Relaxed structures: InGaSSe2

Biaxial strain was applied to InGaSSe2 in the (010) plane. Positive strain is tensile. Indices refer to the conventional cell of the ordered crystal (Cc). The atoms and the rest of the lattice relaxed, so that the only stress is the imposed one.

InGaSSe2 (Cc), relaxed in r2SCAN (our DFT code):
{"group": "Cc", "cell": {"a": 6.908, "b": 11.847, "c": 6.891, "beta": 109.75}, "sites": [["Ga", "4a", 0.253, 0.4154, 0.4999], ["In", "4a", 0.2484, 0.103, 0.5017], ["S", "4a", 0.1262, 0.271, 0.621], ["Se", "4a", 0.1279, 0.0932, 0.0955], ["Se", "4a", 0.1548, 0.407, 0.1216]]}

InGaSSe2 (Cc), relaxed in r2SCAN+D3(BJ) (our DFT code):
{"group": "Cc", "cell": {"a": 6.822, "b": 11.765, "c": 6.804, "beta": 109.22}, "sites": [["Ga", "4a", 0.2528, 0.4152, 0.5], ["In", "4a", 0.248, 0.1035, 0.5022], ["S", "4a", 0.1226, 0.2713, 0.6247], ["Se", "4a", 0.13, 0.0953, 0.0932], ["Se", "4a", 0.1569, 0.4048, 0.1196]]}

InGaSSe2 (Cc), relaxed in vdW-DF (SIESTA):
{"group": "Cc", "cell": {"a": 7.131, "b": 12.208, "c": 7.118, "beta": 109.64}, "sites": [["Ga", "4a", 0.2522, 0.414, 0.5003], ["In", "4a", 0.2479, 0.1027, 0.5022], ["S", "4a", 0.1247, 0.27, 0.6225], ["Se", "4a", 0.1297, 0.0953, 0.0951], ["Se", "4a", 0.1558, 0.4053, 0.1197]]}

InGaSSe2 (Cc), -0.5% biaxial strain in the (010) plane, relaxed in r2SCAN (our DFT code):
{"group": "Cc", "cell": {"a": 6.874, "b": 11.868, "c": 6.857, "beta": 109.75}, "sites": [["Ga", "4a", 0.2528, 0.4153, 0.4998], ["In", "4a", 0.2479, 0.1036, 0.5025], ["S", "4a", 0.1251, 0.2714, 0.6219], ["Se", "4a", 0.1289, 0.0932, 0.095], ["Se", "4a", 0.1556, 0.4066, 0.1205]]}

InGaSSe2 (Cc), -0.5% biaxial strain in the (010) plane, relaxed in PBEsol (our DFT code):
{"group": "Cc", "cell": {"a": 6.771, "b": 11.709, "c": 6.755, "beta": 109.23}, "sites": [["Ga", "4a", 0.2523, 0.4153, 0.5], ["In", "4a", 0.2471, 0.1034, 0.5035], ["S", "4a", 0.1191, 0.2715, 0.628], ["Se", "4a", 0.1326, 0.0982, 0.0914], ["Se", "4a", 0.1591, 0.4015, 0.1169]]}

InGaSSe2 (Cc), -0.5% biaxial strain in the (010) plane, relaxed in vdW-DF (SIESTA):
{"group": "Cc", "cell": {"a": 7.096, "b": 12.234, "c": 7.084, "beta": 109.64}, "sites": [["Ga", "4a", 0.252, 0.4138, 0.5001], ["In", "4a", 0.2474, 0.1032, 0.5031], ["S", "4a", 0.1237, 0.2703, 0.6233], ["Se", "4a", 0.1307, 0.0951, 0.0946], ["Se", "4a", 0.1564, 0.4052, 0.1186]]}

InGaSSe2 (Cc), -1% biaxial strain in the (010) plane, relaxed in r2SCAN (our DFT code):
{"group": "Cc", "cell": {"a": 6.84, "b": 11.892, "c": 6.822, "beta": 109.75}, "sites": [["Ga", "4a", 0.2474, 0.4152, 0.5002], ["In", "4a", 0.2526, 0.1041, 0.4967], ["S", "4a", 0.376, 0.2717, 0.3773], ["Se", "4a", 0.3437, 0.4064, 0.8806], ["Se", "4a", 0.3701, 0.0932, 0.9055]]}

InGaSSe2 (Cc), -1% biaxial strain in the (010) plane, relaxed in PBEsol (our DFT code):
{"group": "Cc", "cell": {"a": 6.737, "b": 11.732, "c": 6.721, "beta": 109.23}, "sites": [["Ga", "4a", 0.2479, 0.4152, 0.5], ["In", "4a", 0.2534, 0.104, 0.4957], ["S", "4a", 0.382, 0.2719, 0.3712], ["Se", "4a", 0.3401, 0.4012, 0.8841], ["Se", "4a", 0.3663, 0.0981, 0.9092]]}

InGaSSe2 (Cc), -1% biaxial strain in the (010) plane, relaxed in vdW-DF (SIESTA):
{"group": "Cc", "cell": {"a": 7.06, "b": 12.259, "c": 7.048, "beta": 109.64}, "sites": [["Ga", "4a", 0.2482, 0.4136, 0.4999], ["In", "4a", 0.253, 0.1038, 0.4961], ["S", "4a", 0.3773, 0.2706, 0.3759], ["Se", "4a", 0.3429, 0.405, 0.8825], ["Se", "4a", 0.3683, 0.095, 0.9058]]}

InGaSSe2 (Cc), -1.5% biaxial strain in the (010) plane, relaxed in r2SCAN (our DFT code):
{"group": "Cc", "cell": {"a": 6.805, "b": 11.919, "c": 6.788, "beta": 109.75}, "sites": [["Ga", "4a", 0.2476, 0.415, 0.5002], ["In", "4a", 0.2532, 0.1047, 0.4959], ["S", "4a", 0.377, 0.272, 0.3765], ["Se", "4a", 0.343, 0.4062, 0.8816], ["Se", "4a", 0.369, 0.0931, 0.9061]]}

InGaSSe2 (Cc), -1.5% biaxial strain in the (010) plane, relaxed in PBEsol (our DFT code):
{"group": "Cc", "cell": {"a": 6.703, "b": 11.756, "c": 6.687, "beta": 109.23}, "sites": [["Ga", "4a", 0.2482, 0.4152, 0.5], ["In", "4a", 0.2539, 0.1045, 0.4948], ["S", "4a", 0.3831, 0.2723, 0.3705], ["Se", "4a", 0.3393, 0.401, 0.8852], ["Se", "4a", 0.3653, 0.0979, 0.9097]]}

InGaSSe2 (Cc), -1.5% biaxial strain in the (010) plane, relaxed in r2SCAN+D3(BJ) (our DFT code):
{"group": "Cc", "cell": {"a": 6.72, "b": 11.842, "c": 6.701, "beta": 109.22}, "sites": [["Ga", "4a", 0.2478, 0.4148, 0.5], ["In", "4a", 0.2536, 0.105, 0.4953], ["S", "4a", 0.3804, 0.2723, 0.3731], ["Se", "4a", 0.341, 0.4042, 0.8835], ["Se", "4a", 0.367, 0.095, 0.9083]]}

InGaSSe2 (Cc), -1.5% biaxial strain in the (010) plane, relaxed in vdW-DF (SIESTA):
{"group": "Cc", "cell": {"a": 7.025, "b": 12.286, "c": 7.012, "beta": 109.64}, "sites": [["Ga", "4a", 0.2484, 0.4135, 0.4999], ["In", "4a", 0.2535, 0.1043, 0.4954], ["S", "4a", 0.3784, 0.2709, 0.3753], ["Se", "4a", 0.3422, 0.4049, 0.8834], ["Se", "4a", 0.3673, 0.0949, 0.9063]]}

InGaSSe2 (Cc), -1.5% biaxial strain in the (010) plane, other dimensions held, relaxed in r2SCAN (our DFT code):
{"group": "Cc", "cell": {"a": 6.805, "b": 11.847, "c": 6.788, "beta": 109.75}, "sites": [["Ga", "4a", 0.2475, 0.4152, 0.5003], ["In", "4a", 0.2529, 0.1044, 0.4961], ["S", "4a", 0.3775, 0.2721, 0.376], ["Se", "4a", 0.3428, 0.4053, 0.8816], ["Se", "4a", 0.3691, 0.0941, 0.9063]]}

InGaSSe2 (Cc), -1.5% biaxial strain in the (010) plane, other dimensions held, relaxed in PBEsol (our DFT code):
{"group": "Cc", "cell": {"a": 6.703, "b": 11.688, "c": 6.687, "beta": 109.23}, "sites": [["Ga", "4a", 0.248, 0.4154, 0.5001], ["In", "4a", 0.2536, 0.1042, 0.4951], ["S", "4a", 0.3836, 0.2723, 0.3699], ["Se", "4a", 0.3392, 0.4001, 0.8852], ["Se", "4a", 0.3653, 0.0989, 0.91]]}

InGaSSe2 (Cc), -1.5% biaxial strain in the (010) plane, other dimensions held, relaxed in vdW-DF (SIESTA):
{"group": "Cc", "cell": {"a": 7.025, "b": 12.207, "c": 7.012, "beta": 109.64}, "sites": [["Ga", "4a", 0.2483, 0.4137, 0.4999], ["In", "4a", 0.2532, 0.1039, 0.4957], ["S", "4a", 0.3789, 0.2708, 0.3748], ["Se", "4a", 0.3421, 0.404, 0.8833], ["Se", "4a", 0.3673, 0.0959, 0.9065]]}
